Computed properties of Sc2Ir3Sn2 (R3m)

The starting structure is a guess, made by putting other elements into another crystal's structure, and relaxing or resizing it with learned potentials.

How was it computed?
The geometry is from r2SCAN (our DFT code, 500 eV cutoff) under symmetry constraints. Values from the hybrid HSE06 (our DFT code) and the machine-learned potential MACE-MPA-0 follow a separate relaxation.

Computing times, on virtual CPUs of a shared Intel Xeon server
Method | k-points | One run
r2SCAN (our DFT code) | 10×10×10 | 2.2 min on 2 CPUs
v2-sregTM (VASP) | 10×10×10 | not given
r2SCAN+SOC (our DFT code) | 10×10×10 | 6.7 min on 2 CPUs
HSE06 (our DFT code) | 8×8×8 | 3.4 min on 8 CPUs
MACE-MPA-0 | n/a | under 1 s on 1 CPU
One run is the wall time to compute the 7-atom cell from scratch, at fixed geometry with those k-points, plus any analysis of its bands, orbitals and charges, which differs between methods.

HSE06 tends to make a metal's bands too wide and its moments too large, so a GGA is often nearer to measurement. The density of states is a broadened average over interpolated bands, and can be 20% or more from the value at the Fermi level itself.

Where are the atoms?
data_Sc2Ir3Sn2
_symmetry_space_group_name_H-M 'R3m'
_symmetry_Int_Tables_number 160
_cell_length_a 4.509
_cell_length_b 4.509
_cell_length_c 21.888
_cell_angle_alpha 90
_cell_angle_beta 90
_cell_angle_gamma 120
loop_
_atom_site_label
_atom_site_fract_x
_atom_site_fract_y
_atom_site_fract_z
Sc1 0 0 0.9993
Sc2 0 0 0.51
Sn1 0 0 0.7485
Sn2 0 0 0.2568
Ir1 0 0 0.8757
Ir2 0 0 0.3825
Ir3 0 0 0.1279

What does the calculation predict?
Method | Formation energy (eV/atom) | Volume per atom (Å³) | Bulk modulus (GPa) | Density of states at E_F (states/eV per atom)
r2SCAN | −0.851 | 18.35 | n/a | 0.34
HSE06 | −0.950 | 18.20 | n/a | 0.27
MACE-MPA-0 | −0.741 | 18.59 | 144 | n/a

It has no band gap in r2SCAN, and the states at the Fermi level are mainly Sc d, Ir d and Sn p. It has none in HSE06 either.

What is known of its stability?
At 0 K, MACE-MPA-0 finds no imaginary vibration in a supercell of 56 atoms.